Relaxed point defects in Co2ZnSi (P4/mmm)

Each is one defect in a periodic cell, named by the atoms that it adds and removes. Nearby atoms may have rearranged, and its site needn't be the most stable one. Unless it was free, the lattice is the bulk crystal's, which may come from another functional.

One Co vacancy (Co31Si16Zn16), relaxed in PBEsol:
63
Lattice="5.3845 5.3845 -5.9544 5.3845 -5.3845 -5.9544 -5.3845 -5.3845 -5.9544" pbc="T T T"
Si 4.069 -4.069 -14.958
Co 2.714 -5.384 -13.582
Co 2.702 -2.702 -13.569
Co 5.384 -2.714 -13.582
Zn 1.352 -6.728 -11.92
Zn 1.352 -4.041 -11.92
Zn 4.039 -4.039 -11.917
Zn 4.041 -1.352 -11.92
Zn 6.728 -1.352 -11.92
Zn 1.31 -1.31 -11.871
Co 0 -8.045 -10.26
Co 0 -5.384 -10.257
Co 2.689 -5.384 -10.262
Co 0 -2.724 -10.26
Co 2.686 -2.686 -10.277
Co 5.384 -2.689 -10.262
Co 2.724 0 -10.26
Co 5.384 0 -10.257
Co 8.045 0 -10.26
Si -1.315 -1.315 -9.004
Si 1.315 -1.315 -9.004
Si 1.315 1.315 -9.004
Si -1.353 -6.728 -8.924
Si 1.353 -6.728 -8.924
Si -1.353 -4.041 -8.924
Si 1.353 -4.041 -8.924
Si 4.034 -4.034 -8.941
Si 4.041 -1.353 -8.924
Si 6.728 -1.353 -8.924
Si 4.041 1.353 -8.924
Si 6.728 1.353 -8.924
Co -2.711 -5.384 -7.588
Co 0 -5.384 -7.598
Co 2.711 -5.384 -7.588
Co -2.683 -2.683 -7.614
Co 0 -2.67 -7.627
Co 2.683 -2.683 -7.614
Co 5.384 -2.711 -7.588
Co 0 0 -7.635
Co 2.67 0 -7.627
Co 5.384 0 -7.598
Co 2.683 2.683 -7.614
Co 5.384 2.711 -7.588
Zn -1.344 -4.032 -5.965
Zn 1.344 -4.032 -5.965
Zn -1.346 -1.346 -5.963
Zn 1.346 -1.346 -5.963
Zn 4.032 -1.344 -5.965
Zn 1.346 1.346 -5.963
Zn 4.032 1.344 -5.965
Zn -4.074 -4.074 -5.917
Zn 4.074 -4.074 -5.917
Zn 4.074 4.074 -5.917
Co -2.699 -2.699 -4.323
Co 0 -2.696 -4.307
Co 2.699 -2.699 -4.323
Co 0 0 -4.322
Co 2.696 0 -4.307
Co 2.699 2.699 -4.323
Si -1.351 -1.351 -2.986
Si 1.351 -1.351 -2.986
Si 1.351 1.351 -2.986
Co 0 0 -1.683

One Zn vacancy (Co32Si16Zn15), relaxed in PBEsol:
63
Lattice="5.3845 5.3845 -5.9544 5.3845 -5.3845 -5.9544 -5.3845 -5.3845 -5.9544" pbc="T T T"
Si 4.042 -4.038 -14.92
Co 2.701 -5.373 -13.555
Co 2.701 -2.704 -13.555
Co 5.396 -2.704 -13.598
Zn 1.346 -6.753 -11.909
Zn 1.346 -4.038 -11.909
Zn 4.067 -4.038 -11.909
Zn 4.06 -1.368 -11.909
Zn 6.731 -1.374 -11.909
Zn 1.346 -1.324 -11.909
Co -0.01 -8.066 -10.305
Co -0.009 -5.373 -10.263
Co 2.701 -5.373 -10.263
Co -0.009 -2.704 -10.263
Co 2.701 -2.704 -10.263
Co -0.01 -0.01 -10.305
Co 2.702 -0.01 -10.305
Co 5.396 -0.009 -10.263
Co 8.065 -0.009 -10.263
Co 5.396 -2.704 -10.22
Si 1.346 -6.735 -8.965
Si 1.346 -1.342 -8.965
Si 1.346 1.346 -9.026
Si 4.034 1.346 -8.965
Si -1.346 -6.731 -8.932
Si -1.35 -4.038 -8.898
Si 1.346 -4.038 -8.932
Si 4.042 -4.038 -8.898
Si 6.731 -1.35 -8.898
Si -1.346 -1.346 -8.932
Si 4.038 -1.346 -8.932
Si 6.731 1.346 -8.932
Co -2.682 -5.395 -7.558
Co 0.012 -5.393 -7.6
Co 2.68 -5.393 -7.6
Co -2.682 -2.682 -7.558
Co 0.012 -2.684 -7.6
Co 2.68 -2.684 -7.6
Co 5.374 -2.682 -7.558
Co 0.012 0.012 -7.643
Co 2.68 0.012 -7.643
Co 5.376 0.012 -7.6
Co 2.68 2.68 -7.643
Co 5.376 2.68 -7.6
Zn -1.368 -4.038 -5.954
Zn 1.346 -4.038 -5.954
Zn 4.061 -4.038 -5.954
Zn -1.324 -1.324 -5.954
Zn 1.346 -1.318 -5.954
Zn 4.016 -1.324 -5.954
Zn 1.346 1.346 -5.954
Zn 4.01 1.346 -5.954
Zn 4.016 4.016 -5.954
Co -2.682 -2.682 -4.351
Co 0.012 -2.684 -4.308
Co 2.68 -2.684 -4.308
Co 0.012 0.012 -4.266
Co 2.68 0.012 -4.266
Co 2.68 2.68 -4.266
Si -1.346 -1.346 -2.977
Si 1.346 -1.342 -2.943
Si 1.346 1.346 -2.883
Co -0.01 -0.01 -1.604

One Si vacancy (Co32Si15Zn16, net moment 4.1 μB), relaxed in PBEsol:
63
Lattice="5.3845 5.3845 -5.9544 5.3845 -5.3845 -5.9544 -5.3845 -5.3845 -5.9544" pbc="T T T"
Co 5.363 -5.384 -16.21
Si 4.026 -6.736 -14.896
Si 4.162 -3.986 -14.805
Co 6.641 -3.948 -14.74
Co 2.681 -2.69 -13.578
Co 2.708 -5.365 -13.549
Zn 6.673 -3.98 -12.003
Zn 1.358 -6.722 -11.912
Zn 4.017 -6.745 -11.887
Zn 1.359 -4.029 -11.899
Zn 4.059 -3.993 -11.931
Zn 4.064 -1.371 -11.937
Zn 6.685 -1.366 -11.931
Zn 1.36 -1.336 -11.899
Zn 9.437 -1.325 -11.887
Co 2.692 -8.055 -10.256
Co -0.034 -8.042 -10.311
Co 5.381 -5.362 -10.281
Co 0.012 -2.685 -10.255
Co 2.704 -2.681 -10.25
Co 8.054 -2.689 -10.281
Co 5.373 -0.012 -10.25
Co 0.011 -5.399 -10.249
Co 2.674 -5.393 -10.237
Co 5.377 -2.685 -10.218
Co 2.682 0.01 -10.227
Co 8.086 0.019 -10.237
Si -1.349 -4.036 -8.952
Si 1.294 -6.854 -8.85
Si -1.325 -6.752 -8.896
Si 4.044 -6.718 -8.941
Si 1.348 -4.037 -8.932
Si 4.028 -4.041 -8.916
Si 6.729 -4.037 -8.931
Si 1.346 -1.293 -8.914
Si 4.03 -1.338 -8.901
Si 6.733 -1.336 -8.916
Si 3.985 1.347 -8.914
Si 6.729 1.344 -8.932
Co -2.687 -5.39 -7.608
Co -0.002 -5.373 -7.624
Co 2.673 -5.4 -7.595
Co -2.693 -2.699 -7.61
Co -0.009 -2.702 -7.604
Co 2.677 -2.698 -7.59
Co 5.388 -2.695 -7.577
Co 5.39 0.015 -7.59
Co 5.395 2.701 -7.604
Co -0.036 -0.081 -7.544
Co 2.704 -0.012 -7.536
Co 2.774 2.728 -7.544
Zn 4.03 -4.05 -5.958
Zn 4.035 -1.343 -5.952
Zn -1.357 -4.052 -5.945
Zn 1.337 -4.051 -5.944
Zn -4.033 -4.044 -5.912
Zn 1.343 -1.364 -5.931
Zn 4.056 1.349 -5.931
Co -0.007 -2.704 -4.301
Co 2.707 -2.703 -4.295
Co 2.69 0.002 -4.314
Si 1.344 -1.343 -2.997
Co 0.007 0 -1.655
